Relaxed surfaces of Zr2InN (P63/mmc)

Miller indices refer to the conventional cell with roughly a = 3.3 Å, c = 14.9 Å. A slab's termination, or an adsorbate's site, needn't be the most stable one. Unless it was free, the lattice is the bulk crystal's, which may come from another functional.

A (0001) slab with O added as an adsorbate (In8N8OZr16), relaxed in RPBE with the first 16 atoms held:
33
Lattice="6.6354 0 0 -3.3177 5.7465 0 0 0 27.5793" pbc="T T F"
In 1.659 0.958 6.194
In 4.977 0.958 6.194
In 0 3.831 6.194
In 3.318 3.831 6.194
Zr 0 1.915 8.763
Zr 3.318 1.915 8.763
Zr -1.659 4.789 8.763
Zr 1.659 4.789 8.763
N 0 0 10.025
N 3.318 0 10.025
N -1.659 2.873 10.025
N 1.659 2.873 10.025
Zr 1.659 0.958 11.28
Zr 4.977 0.958 11.28
Zr 0 3.831 11.28
Zr 3.318 3.831 11.28
In 0.006 1.919 13.791
In 3.311 1.919 13.791
In -1.659 4.789 13.797
In 1.659 4.781 13.791
Zr 1.659 0.975 16.325
Zr 4.977 0.958 16.289
Zr 0.015 3.822 16.325
Zr 3.303 3.822 16.325
N 1.659 2.873 17.544
N 3.343 0.015 17.55
N 6.61 0.015 17.55
N 4.977 2.844 17.55
Zr -1.659 4.789 18.705
Zr -0.056 1.883 18.861
Zr 3.374 1.883 18.861
Zr 1.659 4.853 18.861
O 4.977 0.958 19.935

A (0001) slab with O added as an adsorbate (In8N8OZr16), relaxed in RPBE with the first 16 atoms held:
33
Lattice="6.6354 0 0 -3.3177 5.7465 0 0 0 27.5793" pbc="T T F"
In 1.659 0.958 6.194
In 4.977 0.958 6.194
In 0 3.831 6.194
In 3.318 3.831 6.194
Zr 0 1.915 8.763
Zr 3.318 1.915 8.763
Zr -1.659 4.789 8.763
Zr 1.659 4.789 8.763
N 0 0 10.025
N 3.318 0 10.025
N -1.659 2.873 10.025
N 1.659 2.873 10.025
Zr 1.659 0.958 11.28
Zr 4.977 0.958 11.28
Zr 0 3.831 11.28
Zr 3.318 3.831 11.28
In 0 1.927 13.794
In 3.318 1.915 13.769
In -1.649 4.783 13.794
In 1.649 4.783 13.794
Zr 1.672 0.965 16.296
Zr 4.963 0.965 16.296
Zr 3.318 3.816 16.296
Zr 0 3.831 16.373
N 0 0 17.378
N -1.65 2.879 17.548
N 1.65 2.879 17.548
N 0 5.736 17.548
Zr 3.318 1.915 18.716
Zr 0 1.824 18.859
Zr -1.738 4.834 18.859
Zr 1.738 4.834 18.859
O 0 0 19.971
